Relaxed structures from a DFT study of these cases:
- a 2-atom Mn cluster on α-cristobalite SiO2(101) with 4.9 single silanols per nm²
- a single Mn adatom on α-cristobalite SiO2(101) with 4.9 single silanols per nm²
- a 3-atom Mn cluster on α-cristobalite SiO2(101) with 4.9 single silanols per nm²
- a 4-atom Mn cluster on α-cristobalite SiO2(101) with 4.9 single silanols per nm²
- a 5-atom Mn cluster on α-cristobalite SiO2(101) with 4.9 single silanols per nm²
- a 6-atom Mn cluster on α-cristobalite SiO2(101) with 4.9 single silanols per nm²

They can include metastable forms and reference structures, such as a clean host or a free molecule. Learned potentials proposed many of the starting structures, and made any amorphous part.

A slab (H16Mn3O64Si32, net moment 15 μB), relaxed in r2SCAN+rVV10 with the first 40 atoms held:
115
Lattice="12.8567 0 0 -2.0524 12.6918 0 0 0 26.8" pbc="T T F"
H 7.08 2.814 2
H 3.353 5.987 2
H -0.375 9.16 2
H 8.755 12.333 2
H 1.73 0.184 2.474
H 10.859 3.357 2.474
H 7.132 6.53 2.474
H 3.405 9.703 2.474
O 5.86 1.102 3.332
O 2.133 4.275 3.332
O 11.262 7.448 3.332
O 7.535 10.621 3.332
Si 6.589 2.542 3.355
Si 2.862 5.715 3.355
Si -0.866 8.888 3.355
Si 8.264 12.061 3.355
Si 2.254 0.294 3.843
O 9.267 0.518 3.774
Si 11.383 3.467 3.843
O 5.539 3.691 3.774
Si 7.656 6.64 3.843
O 1.812 6.864 3.774
Si 3.929 9.813 3.843
O 10.941 10.037 3.774
O 0 2.816 3.898
O 9.129 5.989 3.898
O 5.402 9.162 3.898
O 1.675 12.335 3.898
Si 5.232 0.017 4.345
O 2.383 1.84 4.29
Si 1.505 3.19 4.345
O 11.512 5.013 4.29
Si 10.634 6.363 4.345
O 7.785 8.186 4.29
Si 6.907 9.536 4.345
O 4.058 11.359 4.29
O 7.806 2.578 4.414
O 4.078 5.75 4.414
O 0.351 8.923 4.414
O 9.48 12.096 4.414
Si 9.106 1.72 4.847
Si 1.652 8.066 4.847
O 10.407 2.675 4.866
Si 5.378 4.892 4.855
O 6.679 5.849 4.864
O 2.954 9.022 4.864
Si 10.775 11.236 4.851
O -0.776 12.189 4.864
O 5.285 0.643 5.832
O 1.496 3.82 5.835
O 10.666 7.004 5.824
O 6.926 10.196 5.817
O 8.911 1.134 6.339
O 1.481 7.47 6.337
O 10.541 10.645 6.334
O 5.194 4.33 6.361
O 9.242 5.325 7.246
O 5.538 8.49 7.232
O 1.707 11.731 7.237
Si 4.612 0.408 7.276
O 0.142 2.155 7.34
Si 0.896 3.587 7.318
Si 10.022 6.744 7.275
Si 6.295 9.924 7.268
O 3.644 1.651 7.606
O 8.99 7.936 7.624
O 5.243 11.09 7.648
O -0.123 4.784 7.703
Si 9.447 1.338 7.852
Si 5.705 4.512 7.889
Si 1.975 7.733 7.855
Si 11.084 10.823 7.85
O 10.902 0.685 8.05
O -0.307 10.167 7.981
O 7.181 3.896 8.091
O 3.443 7.106 8.116
O 9.571 2.898 8.237
O 2.115 9.306 8.171
O -1.626 12.382 8.235
O 5.825 6.08 8.283
Si 4.991 7.45 8.344
Si 1.202 10.638 8.327
O 5.773 0.368 8.413
Si 12.436 1.058 8.399
O 2.102 3.634 8.394
Si 8.726 4.266 8.363
O 11.185 6.764 8.396
O 7.467 9.957 8.374
Si 5.08 12.262 8.745
O 8.388 0.576 8.819
Si 3.4 2.749 8.772
Si -0.323 5.961 8.8
O 0.931 6.985 8.831
Si 8.771 9.078 8.752
O 10.061 10.044 8.839
O 4.678 3.741 8.867
O 8.92 4.916 9.843
O 5.203 8.163 9.824
O 1.369 11.308 9.791
O 12.512 1.625 9.91
O 3.068 2.01 10.178
H 6.115 8.166 10.164
O 8.36 8.393 10.173
O 4.956 11.515 10.216
H 3.358 1.098 10.291
H 0.519 1.846 10.276
H 9.776 4.775 10.262
O -0.545 5.312 10.269
H 8.828 7.6 10.45
H 1.692 10.665 10.491
H -0.124 5.755 11.017
Mn 3.942 9.611 11.047
H 5.382 11.955 10.961
Mn 1.655 8.326 11.955
Mn 4.006 8.476 13.545

A slab (H16Mn3O64Si32, net moment 15 μB), relaxed in r2SCAN+rVV10 with the first 40 atoms held:
115
Lattice="12.8567 0 0 -2.0524 12.6918 0 0 0 26.8" pbc="T T F"
H 7.08 2.814 2
H 3.353 5.987 2
H -0.375 9.16 2
H 8.755 12.333 2
H 1.73 0.184 2.474
H 10.859 3.357 2.474
H 7.132 6.53 2.474
H 3.405 9.703 2.474
O 5.86 1.102 3.332
O 2.133 4.275 3.332
O 11.262 7.448 3.332
O 7.535 10.621 3.332
Si 6.589 2.542 3.355
Si 2.862 5.715 3.355
Si -0.866 8.888 3.355
Si 8.264 12.061 3.355
Si 2.254 0.294 3.843
O 9.267 0.518 3.774
Si 11.383 3.467 3.843
O 5.539 3.691 3.774
Si 7.656 6.64 3.843
O 1.812 6.864 3.774
Si 3.929 9.813 3.843
O 10.941 10.037 3.774
O 0 2.816 3.898
O 9.129 5.989 3.898
O 5.402 9.162 3.898
O 1.675 12.335 3.898
Si 5.232 0.017 4.345
O 2.383 1.84 4.29
Si 1.505 3.19 4.345
O 11.512 5.013 4.29
Si 10.634 6.363 4.345
O 7.785 8.186 4.29
Si 6.907 9.536 4.345
O 4.058 11.359 4.29
O 7.806 2.578 4.414
O 4.078 5.75 4.414
O 0.351 8.923 4.414
O 9.48 12.096 4.414
Si 9.107 1.72 4.847
O 10.407 2.677 4.864
Si 5.378 4.892 4.856
O 6.679 5.849 4.864
Si 1.651 8.066 4.855
O 2.955 9.019 4.864
Si 10.776 11.237 4.851
O -0.776 12.19 4.864
O 5.274 0.643 5.831
O 1.524 3.828 5.828
O 10.652 7.008 5.822
O 6.917 10.18 5.823
O 8.931 1.136 6.343
O 10.539 10.655 6.336
O 5.193 4.326 6.36
O 1.464 7.504 6.359
O 9.183 5.362 7.24
O 1.723 11.693 7.228
Si 4.591 0.395 7.269
O 0.097 2.164 7.265
Si 0.875 3.585 7.282
Si 9.98 6.771 7.264
O 5.489 8.516 7.267
Si 6.266 9.939 7.271
O 3.599 1.625 7.588
O -0.139 4.793 7.629
O 8.969 7.981 7.606
O 5.234 11.136 7.614
Si 9.432 1.375 7.864
Si 5.668 4.518 7.899
Si 1.925 7.726 7.897
Si 11.065 10.845 7.856
O -0.329 10.195 8.011
O 10.888 0.744 8.126
O 7.145 3.917 8.139
O 3.399 7.11 8.147
O 9.544 2.941 8.219
O -1.646 12.409 8.23
O 5.772 6.087 8.287
O 2.054 9.288 8.284
O 5.749 0.391 8.409
Si 12.442 1.098 8.382
O 2.044 3.601 8.401
Si 8.692 4.304 8.372
O 11.141 6.776 8.39
Si 4.946 7.463 8.375
O 7.433 9.979 8.385
Si 1.183 10.655 8.362
Si 5.063 12.292 8.73
O 8.363 0.615 8.819
Si 3.358 2.723 8.755
O 4.626 3.728 8.849
Si -0.387 5.932 8.757
O 0.88 6.932 8.841
Si 8.744 9.107 8.751
O 10.029 10.082 8.841
O 8.92 4.954 9.845
O 1.343 11.405 9.785
O -0.199 1.735 9.861
O 5.158 8.154 9.86
H 0.7 1.687 10.214
O 3.022 1.968 10.155
H 9.824 4.917 10.186
O -0.753 5.249 10.188
H 6.073 8.178 10.191
O 8.346 8.408 10.166
O 4.934 11.529 10.187
H 3.341 1.062 10.261
H 8.825 7.623 10.448
H -0.239 4.493 10.483
H 1.715 10.85 10.549
H 5.446 11.869 10.932
Mn 3.949 9.717 11.106
Mn 1.771 9.697 12.844
Mn 4.434 9.718 13.796

A slab (H16Mn3O64Si32, net moment 3 μB), relaxed in r2SCAN+rVV10 with the first 40 atoms held:
115
Lattice="12.8567 0 0 -2.0524 12.6918 0 0 0 26.8" pbc="T T F"
H 7.08 2.814 2
H 3.353 5.987 2
H -0.375 9.16 2
H 8.755 12.333 2
H 1.73 0.184 2.474
H 10.859 3.357 2.474
H 7.132 6.53 2.474
H 3.405 9.703 2.474
O 5.86 1.102 3.332
O 2.133 4.275 3.332
O 11.262 7.448 3.332
O 7.535 10.621 3.332
Si 6.589 2.542 3.355
Si 2.862 5.715 3.355
Si -0.866 8.888 3.355
Si 8.264 12.061 3.355
Si 2.254 0.294 3.843
O 9.267 0.518 3.774
Si 11.383 3.467 3.843
O 5.539 3.691 3.774
Si 7.656 6.64 3.843
O 1.812 6.864 3.774
Si 3.929 9.813 3.843
O 10.941 10.037 3.774
O 0 2.816 3.898
O 9.129 5.989 3.898
O 5.402 9.162 3.898
O 1.675 12.335 3.898
Si 5.232 0.017 4.345
O 2.383 1.84 4.29
Si 1.505 3.19 4.345
O 11.512 5.013 4.29
Si 10.634 6.363 4.345
O 7.785 8.186 4.29
Si 6.907 9.536 4.345
O 4.058 11.359 4.29
O 7.806 2.578 4.414
O 4.078 5.75 4.414
O 0.351 8.923 4.414
O 9.48 12.096 4.414
Si 5.37 4.893 4.85
Si 10.782 11.239 4.849
Si 9.107 1.719 4.856
O 10.404 2.679 4.864
O 6.682 5.839 4.867
Si 1.649 8.064 4.854
O 2.953 9.02 4.861
O -0.775 12.195 4.863
O 5.263 0.67 5.818
O 1.527 3.836 5.815
O 10.663 6.979 5.837
O 6.931 10.151 5.839
O 5.116 4.336 6.345
O 1.444 7.5 6.347
O 10.601 10.666 6.349
O 8.944 1.151 6.365
O 1.751 11.697 7.219
Si 4.583 0.422 7.254
O -0.002 2.264 7.254
Si 0.828 3.665 7.256
O 9.134 5.413 7.303
Si 10.018 6.784 7.296
O 5.466 8.492 7.262
Si 6.264 9.901 7.284
O -0.138 4.911 7.54
O 3.561 1.625 7.582
O 9.02 8.026 7.586
O 5.26 11.122 7.618
Si 9.381 1.364 7.913
Si 5.598 4.511 7.876
Si 1.905 7.709 7.887
Si -1.769 10.932 7.871
O 7.071 3.866 8.025
O 3.377 7.073 8.099
O -0.311 10.311 8.148
O 10.861 0.804 8.215
O 2.07 9.283 8.237
O -1.657 12.51 8.187
O 9.441 2.942 8.284
Si 8.586 4.3 8.32
O 5.752 6.065 8.301
O 5.746 0.433 8.38
Si 12.417 1.185 8.377
O 2.002 3.625 8.367
Si 4.912 7.448 8.38
O 7.415 9.897 8.427
Si 1.247 10.661 8.369
O 11.121 6.745 8.459
Si 3.295 2.738 8.73
Si 8.804 9.131 8.745
Si 5.006 12.255 8.75
O 8.328 0.563 8.84
O 4.581 3.717 8.848
Si -0.372 5.899 8.835
O 0.844 6.99 8.848
O 10.018 10.192 8.838
O 5.098 8.138 9.847
O 1.484 11.353 9.825
O -0.098 1.805 9.859
O 8.706 4.887 9.873
H 8.96 5.814 9.996
H 0.844 1.755 10.107
O 2.899 1.991 10.126
O -0.522 5.104 10.174
O 8.645 8.329 10.163
H 2.386 11.303 10.171
O 4.636 11.545 10.167
H 3.313 1.143 10.32
H 5.896 7.912 10.333
H 5.033 10.688 10.356
H 9.191 8.619 10.897
Mn 12.032 3.572 11.25
Mn 9.35 3.567 11.427
H -0.365 2.715 12.686
Mn 10.708 2.395 13.179

A slab (H16Mn3O64Si32, net moment 15 μB), relaxed in PBEsol with the first 40 atoms held:
115
Lattice="12.8567 0 0 -2.0524 12.6918 0 0 0 26.8" pbc="T T F"
H 7.08 2.814 2
H 3.353 5.987 2
H -0.375 9.16 2
H 8.755 12.333 2
H 1.73 0.184 2.474
H 10.859 3.357 2.474
H 7.132 6.53 2.474
H 3.405 9.703 2.474
O 5.86 1.102 3.332
O 2.133 4.275 3.332
O 11.262 7.448 3.332
O 7.535 10.621 3.332
Si 6.589 2.542 3.355
Si 2.862 5.715 3.355
Si -0.866 8.888 3.355
Si 8.264 12.061 3.355
Si 2.254 0.294 3.843
O 9.267 0.518 3.774
Si 11.383 3.467 3.843
O 5.539 3.691 3.774
Si 7.656 6.64 3.843
O 1.812 6.864 3.774
Si 3.929 9.813 3.843
O 10.941 10.037 3.774
O 0 2.816 3.898
O 9.129 5.989 3.898
O 5.402 9.162 3.898
O 1.675 12.335 3.898
Si 5.232 0.017 4.345
O 2.383 1.84 4.29
Si 1.505 3.19 4.345
O 11.512 5.013 4.29
Si 10.634 6.363 4.345
O 7.785 8.186 4.29
Si 6.907 9.536 4.345
O 4.058 11.359 4.29
O 7.806 2.578 4.414
O 4.078 5.75 4.414
O 0.351 8.923 4.414
O 9.48 12.096 4.414
Si 9.102 1.716 4.866
O 10.414 2.67 4.882
Si 5.379 4.892 4.859
O 6.687 5.847 4.883
Si 1.651 8.066 4.861
O 2.962 9.018 4.881
Si 10.784 11.24 4.871
O -0.767 12.198 4.878
O 5.258 0.676 5.828
O 1.558 3.812 5.837
O 6.95 10.148 5.843
O 10.653 6.955 5.864
O 8.859 1.148 6.366
O 5.166 4.319 6.364
O 1.429 7.509 6.368
O 10.622 10.704 6.395
O 1.852 11.618 7.235
Si 4.646 0.367 7.29
O 0.075 2.159 7.277
Si 0.889 3.56 7.284
O 9.238 5.296 7.349
Si 10.035 6.712 7.346
O 5.553 8.474 7.339
Si 6.336 9.895 7.316
O -0.106 4.792 7.604
O 5.291 11.092 7.64
O 3.576 1.527 7.692
O 9.045 7.942 7.712
Si 9.4 1.302 7.894
Si 5.7 4.499 7.887
Si 1.978 7.679 7.888
Si -1.735 10.905 7.936
O 10.874 0.647 8.011
O 3.445 7.006 8.028
O 7.152 3.818 8.071
O -0.251 10.292 8.158
O 9.55 2.858 8.33
O 5.829 6.046 8.341
O 2.119 9.23 8.335
O 5.82 0.428 8.404
Si 12.375 1.12 8.409
O 2.066 3.566 8.409
Si 8.677 4.226 8.442
Si 4.966 7.423 8.428
O 7.505 9.938 8.433
Si 1.304 10.631 8.417
O -1.634 12.464 8.374
O 11.2 6.681 8.486
Si 3.391 2.715 8.771
Si -0.299 5.858 8.819
Si 5.058 12.213 8.793
O 8.395 0.507 8.896
O 4.66 3.714 8.871
O 0.966 6.887 8.887
Si 8.837 9.094 8.852
O 10.109 10.093 8.898
O 12.51 1.766 9.896
O 5.116 8.114 9.904
O 1.542 11.364 9.863
H 12.247 2.697 10.028
O 8.7 4.826 9.952
O -0.481 5.067 10.235
H 2.474 11.362 10.171
O 4.649 11.489 10.204
H 3.071 1.108 10.349
O 3.176 2.082 10.292
H 9.546 5.136 10.317
O 8.663 8.481 10.344
H 4.996 10.587 10.345
H 7.795 8.089 10.541
H 4.706 7.529 10.617
H 0.354 4.981 10.794
Mn 2.602 6.031 11.273
Mn 4.94 5.022 11.784
Mn 2.522 3.483 11.889

A slab (H16Mn3O64Si32, net moment 15 μB), relaxed in rev-vdW-DF2 with the first 40 atoms held:
115
Lattice="12.8567 0 0 -2.0524 12.6918 0 0 0 26.8" pbc="T T F"
H 7.08 2.814 2
H 3.353 5.987 2
H -0.375 9.16 2
H 8.755 12.333 2
H 1.73 0.184 2.474
H 10.859 3.357 2.474
H 7.132 6.53 2.474
H 3.405 9.703 2.474
O 5.86 1.102 3.332
O 2.133 4.275 3.332
O 11.262 7.448 3.332
O 7.535 10.621 3.332
Si 6.589 2.542 3.355
Si 2.862 5.715 3.355
Si -0.866 8.888 3.355
Si 8.264 12.061 3.355
Si 2.254 0.294 3.843
O 9.267 0.518 3.774
Si 11.383 3.467 3.843
O 5.539 3.691 3.774
Si 7.656 6.64 3.843
O 1.812 6.864 3.774
Si 3.929 9.813 3.843
O 10.941 10.037 3.774
O 0 2.816 3.898
O 9.129 5.989 3.898
O 5.402 9.162 3.898
O 1.675 12.335 3.898
Si 5.232 0.017 4.345
O 2.383 1.84 4.29
Si 1.505 3.19 4.345
O 11.512 5.013 4.29
Si 10.634 6.363 4.345
O 7.785 8.186 4.29
Si 6.907 9.536 4.345
O 4.058 11.359 4.29
O 7.806 2.578 4.414
O 4.078 5.75 4.414
O 0.351 8.923 4.414
O 9.48 12.096 4.414
Si 9.102 1.714 4.871
O 10.416 2.67 4.892
Si 5.377 4.889 4.865
O 6.688 5.846 4.893
Si 1.65 8.063 4.868
O 2.963 9.018 4.892
Si 10.782 11.236 4.875
O -0.765 12.196 4.889
O 5.262 0.677 5.832
O 1.549 3.825 5.838
O 6.95 10.168 5.84
O 10.653 6.977 5.856
O 8.855 1.132 6.368
O 5.154 4.295 6.364
O 1.428 7.486 6.372
O 10.599 10.674 6.39
O 1.859 11.608 7.246
Si 4.643 0.368 7.294
O 0.101 2.14 7.279
Si 0.889 3.562 7.291
O 9.261 5.283 7.334
Si 10.029 6.722 7.336
O 5.564 8.463 7.31
Si 6.328 9.901 7.31
O -0.132 4.772 7.633
O 5.269 11.087 7.647
O 3.56 1.525 7.686
O 9.008 7.93 7.702
Si 9.42 1.282 7.891
Si 5.717 4.469 7.881
Si 1.995 7.65 7.889
Si -1.727 10.86 7.925
O 10.895 0.614 7.989
O 7.174 3.783 8.04
O 3.466 6.971 8.019
O -0.245 10.222 8.106
O 9.59 2.842 8.324
O 5.864 6.025 8.318
O 2.152 9.207 8.329
O 5.815 0.434 8.417
Si 12.401 1.077 8.394
O 2.073 3.582 8.415
Si 8.698 4.204 8.424
Si 4.992 7.4 8.4
O 7.496 9.947 8.436
Si 1.302 10.592 8.404
O -1.596 12.426 8.354
O 11.202 6.72 8.47
Si 3.391 2.712 8.777
Si -0.315 5.873 8.827
Si 5.057 12.216 8.804
O 8.41 0.497 8.899
O 4.677 3.696 8.881
O 0.98 6.865 8.896
Si 8.82 9.084 8.852
O 10.112 10.065 8.903
O 12.532 1.707 9.894
O 8.703 4.815 9.935
O 5.152 8.098 9.877
O 1.472 11.316 9.867
H 12.188 2.605 10.058
H 2.38 11.314 10.233
O 4.662 11.502 10.226
H 2.991 1.106 10.342
O 3.179 2.065 10.297
O -0.547 5.111 10.256
H 9.545 5.1 10.33
O 8.644 8.456 10.343
H 5.046 10.623 10.399
H 7.79 8.032 10.533
H 4.767 7.543 10.613
H 0.248 5.024 10.85
Mn 2.663 6.017 11.487
Mn 5.052 4.918 11.881
Mn 2.579 3.399 12.024

A slab (H16Mn3O64Si32, net moment 13 μB), relaxed in PBEsol with the first 40 atoms held:
115
Lattice="12.8567 0 0 -2.0524 12.6918 0 0 0 26.8" pbc="T T F"
H 7.08 2.814 2
H 3.353 5.987 2
H -0.375 9.16 2
H 8.755 12.333 2
H 1.73 0.184 2.474
H 10.859 3.357 2.474
H 7.132 6.53 2.474
H 3.405 9.703 2.474
O 5.86 1.102 3.332
O 2.133 4.275 3.332
O 11.262 7.448 3.332
O 7.535 10.621 3.332
Si 6.589 2.542 3.355
Si 2.862 5.715 3.355
Si -0.866 8.888 3.355
Si 8.264 12.061 3.355
Si 2.254 0.294 3.843
O 9.267 0.518 3.774
Si 11.383 3.467 3.843
O 5.539 3.691 3.774
Si 7.656 6.64 3.843
O 1.812 6.864 3.774
Si 3.929 9.813 3.843
O 10.941 10.037 3.774
O 0 2.816 3.898
O 9.129 5.989 3.898
O 5.402 9.162 3.898
O 1.675 12.335 3.898
Si 5.232 0.017 4.345
O 2.383 1.84 4.29
Si 1.505 3.19 4.345
O 11.512 5.013 4.29
Si 10.634 6.363 4.345
O 7.785 8.186 4.29
Si 6.907 9.536 4.345
O 4.058 11.359 4.29
O 7.806 2.578 4.414
O 4.078 5.75 4.414
O 0.351 8.923 4.414
O 9.48 12.096 4.414
Si 9.111 1.721 4.863
O 10.414 2.68 4.88
Si 5.38 4.891 4.872
O 6.685 5.851 4.88
Si 1.651 8.065 4.871
O 2.962 9.017 4.881
Si 10.779 11.236 4.869
O -0.768 12.19 4.88
O 5.267 0.63 5.844
O 1.533 3.833 5.831
O 10.665 7.013 5.825
O 6.907 10.164 5.841
O 8.943 1.164 6.38
O 5.201 4.344 6.395
O 1.446 7.516 6.388
O 10.543 10.683 6.377
O 9.137 5.377 7.222
Si 4.583 0.39 7.291
O 0.097 2.141 7.251
Si 0.863 3.575 7.278
Si 9.962 6.778 7.258
O 5.433 8.535 7.314
Si 6.249 9.947 7.299
O 1.717 11.679 7.282
O 3.577 1.628 7.584
O -0.178 4.777 7.601
O 8.952 8.004 7.567
O 5.237 11.174 7.626
Si 9.415 1.422 7.917
Si 1.875 7.718 7.947
Si 11.035 10.86 7.921
Si 5.641 4.537 7.955
O -0.351 10.221 8.107
O 10.873 0.8 8.228
O 7.124 3.957 8.245
O 3.353 7.097 8.208
O 9.527 2.993 8.284
O -1.686 12.422 8.338
O 5.741 0.431 8.436
Si 12.439 1.143 8.44
O 2.023 3.618 8.415
Si 8.678 4.366 8.42
O 5.734 6.11 8.363
O 11.111 6.778 8.404
Si 4.895 7.487 8.434
O 2.013 9.274 8.373
O 7.411 9.977 8.425
Si 1.172 10.668 8.451
Si 3.326 2.712 8.77
Si -0.436 5.888 8.763
Si 8.717 9.074 8.772
Si 5.053 12.314 8.764
O 8.339 0.662 8.87
O 4.598 3.72 8.895
O 0.832 6.894 8.883
O 9.995 10.069 8.893
O -0.136 1.866 9.883
O 8.973 5.085 9.862
O 5.111 8.183 9.929
O 1.364 11.425 9.875
H 9.916 5.05 10.143
O 8.323 8.284 10.149
H 3.241 0.997 10.233
H 0.804 1.833 10.171
O 2.938 1.927 10.154
O 12.014 5.135 10.161
H 8.659 7.371 10.248
O 4.919 11.51 10.194
H -0.49 4.233 10.295
H 6.038 8.188 10.271
H 1.871 10.891 10.598
Mn 4.152 9.703 11.083
H 5.132 11.922 11.058
Mn 2.419 9.992 12.746
Mn 5.07 9.792 13.343

A slab (H16Mn3O64Si32, net moment 15 μB), relaxed in rev-vdW-DF2 with the first 40 atoms held:
115
Lattice="12.8567 0 0 -2.0524 12.6918 0 0 0 26.8" pbc="T T F"
H 7.08 2.814 2
H 3.353 5.987 2
H -0.375 9.16 2
H 8.755 12.333 2
H 1.73 0.184 2.474
H 10.859 3.357 2.474
H 7.132 6.53 2.474
H 3.405 9.703 2.474
O 5.86 1.102 3.332
O 2.133 4.275 3.332
O 11.262 7.448 3.332
O 7.535 10.621 3.332
Si 6.589 2.542 3.355
Si 2.862 5.715 3.355
Si -0.866 8.888 3.355
Si 8.264 12.061 3.355
Si 2.254 0.294 3.843
O 9.267 0.518 3.774
Si 11.383 3.467 3.843
O 5.539 3.691 3.774
Si 7.656 6.64 3.843
O 1.812 6.864 3.774
Si 3.929 9.813 3.843
O 10.941 10.037 3.774
O 0 2.816 3.898
O 9.129 5.989 3.898
O 5.402 9.162 3.898
O 1.675 12.335 3.898
Si 5.232 0.017 4.345
O 2.383 1.84 4.29
Si 1.505 3.19 4.345
O 11.512 5.013 4.29
Si 10.634 6.363 4.345
O 7.785 8.186 4.29
Si 6.907 9.536 4.345
O 4.058 11.359 4.29
O 7.806 2.578 4.414
O 4.078 5.75 4.414
O 0.351 8.923 4.414
O 9.48 12.096 4.414
Si 9.107 1.716 4.866
O 10.416 2.676 4.892
Si 5.379 4.887 4.874
O 6.687 5.85 4.891
Si 1.653 8.063 4.865
O 2.962 9.024 4.891
Si 10.776 11.231 4.871
O -0.768 12.189 4.891
O 5.286 0.645 5.845
O 1.493 3.827 5.847
O 10.674 7.015 5.831
O 6.918 10.201 5.83
O 8.907 1.126 6.367
O 5.187 4.31 6.385
O 1.477 7.456 6.363
O 10.528 10.632 6.361
Si 4.609 0.412 7.299
Si 0.893 3.588 7.34
O 9.242 5.315 7.253
Si 10.017 6.747 7.285
O 5.537 8.49 7.273
Si 6.288 9.937 7.295
O 1.708 11.718 7.268
O 0.158 2.135 7.368
O 3.619 1.653 7.621
O 8.961 7.937 7.625
O -0.153 4.776 7.727
O 5.226 11.107 7.68
Si 9.462 1.329 7.887
Si 5.718 4.488 7.92
Si 1.987 7.71 7.889
Si 11.091 10.794 7.885
O -0.295 10.117 7.995
O 10.916 0.645 8.079
O 7.196 3.849 8.116
O 3.456 7.056 8.151
O 2.151 9.289 8.225
O 9.622 2.896 8.276
O 5.869 6.064 8.31
O -1.592 12.357 8.283
Si 12.454 1.037 8.444
O 2.103 3.666 8.426
Si 8.743 4.256 8.392
O 11.173 6.786 8.426
Si 5.007 7.431 8.391
O 7.471 9.989 8.407
Si 1.211 10.616 8.365
O 5.764 0.395 8.456
Si 3.389 2.748 8.809
Si -0.339 5.956 8.838
Si 8.756 9.066 8.782
Si 5.072 12.273 8.804
O 8.393 0.59 8.874
O 4.689 3.726 8.921
O 0.935 6.972 8.882
O 10.071 10.015 8.896
O 1.341 11.292 9.846
O 8.926 4.933 9.877
O 5.215 8.117 9.894
O 12.519 1.605 9.966
O 3.027 2.002 10.218
H 6.152 8.152 10.203
O 8.317 8.347 10.195
H 3.336 1.084 10.337
H 0.539 1.82 10.334
H 9.796 4.8 10.299
O -0.581 5.303 10.315
O 4.946 11.533 10.286
H 8.727 7.489 10.407
H 1.684 10.662 10.55
H 5.405 11.981 11.019
H -0.158 5.765 11.067
Mn 3.921 9.531 11.172
Mn 1.661 8.187 11.918
Mn 4.009 8.099 13.462

A slab (H16Mn4O64Si32, net moment 20 μB), relaxed in r2SCAN+rVV10 with the first 40 atoms held:
116
Lattice="12.8567 0 0 -2.0524 12.6918 0 0 0 26.8" pbc="T T F"
H 7.08 2.814 2
H 3.353 5.987 2
H -0.375 9.16 2
H 8.755 12.333 2
H 1.73 0.184 2.474
H 10.859 3.357 2.474
H 7.132 6.53 2.474
H 3.405 9.703 2.474
O 5.86 1.102 3.332
O 2.133 4.275 3.332
O 11.262 7.448 3.332
O 7.535 10.621 3.332
Si 6.589 2.542 3.355
Si 2.862 5.715 3.355
Si -0.866 8.888 3.355
Si 8.264 12.061 3.355
Si 2.254 0.294 3.843
O 9.267 0.518 3.774
Si 11.383 3.467 3.843
O 5.539 3.691 3.774
Si 7.656 6.64 3.843
O 1.812 6.864 3.774
Si 3.929 9.813 3.843
O 10.941 10.037 3.774
O 0 2.816 3.898
O 9.129 5.989 3.898
O 5.402 9.162 3.898
O 1.675 12.335 3.898
Si 5.232 0.017 4.345
O 2.383 1.84 4.29
Si 1.505 3.19 4.345
O 11.512 5.013 4.29
Si 10.634 6.363 4.345
O 7.785 8.186 4.29
Si 6.907 9.536 4.345
O 4.058 11.359 4.29
O 7.806 2.578 4.414
O 4.078 5.75 4.414
O 0.351 8.923 4.414
O 9.48 12.096 4.414
Si 9.102 1.719 4.847
Si 5.38 4.891 4.848
O 10.408 2.671 4.866
O 6.678 5.852 4.865
Si 1.653 8.066 4.858
O 2.955 9.022 4.864
Si 10.778 11.238 4.853
O -0.774 12.191 4.866
O 5.256 0.664 5.822
O 1.51 3.808 5.838
O 10.663 7.015 5.819
O 6.915 10.184 5.823
O 8.878 1.13 6.332
O 5.212 4.283 6.333
O 1.493 7.516 6.371
O 10.569 10.668 6.352
O 9.255 5.317 7.229
O 1.772 11.666 7.222
Si 4.601 0.395 7.267
O 0.093 2.171 7.328
Si 0.889 3.582 7.312
Si 10.012 6.747 7.266
O 5.506 8.521 7.275
Si 6.273 9.95 7.279
O 3.56 1.577 7.627
O 8.974 7.938 7.611
O 5.258 11.145 7.648
O -0.108 4.801 7.663
Si 9.415 1.322 7.846
Si 5.73 4.49 7.854
Si 1.97 7.718 7.91
Si 11.076 10.847 7.88
O 10.873 0.647 8.002
O 7.205 3.888 8.087
O -0.302 10.234 8.059
O 9.588 2.883 8.216
O 5.83 6.065 8.192
O 3.445 7.107 8.16
O 2.085 9.28 8.312
O -1.667 12.402 8.304
O 5.762 0.425 8.387
Si 12.385 1.08 8.38
O 2.091 3.596 8.396
Si 8.751 4.258 8.357
O 11.175 6.782 8.384
Si 5.004 7.431 8.364
O 7.46 9.969 8.38
Si 1.227 10.645 8.361
Si 3.408 2.738 8.749
Si 8.757 9.076 8.743
O 8.377 0.576 8.836
O 4.7 3.694 8.805
Si -0.359 5.941 8.79
O 10.051 10.038 8.842
Si 5.038 12.289 8.782
O 0.914 6.94 8.851
O 12.526 1.782 9.835
O 8.963 4.914 9.829
O 1.362 11.393 9.806
O 5.315 8.054 9.862
H 6.265 8.163 10.062
H 3.17 1.033 10.201
O 3.216 2.002 10.21
H 9.855 4.86 10.199
O -0.744 5.3 10.229
O 8.335 8.388 10.161
O 4.689 11.651 10.23
H 2.158 11.212 10.32
H 8.786 7.586 10.446
H 12.412 1.266 10.636
H -0.054 4.827 10.727
H 5.347 11.161 10.729
Mn 2.353 5.762 11.648
Mn 4.307 7.647 11.878
Mn 2.649 3.082 12.124
Mn 4.76 4.927 12.169
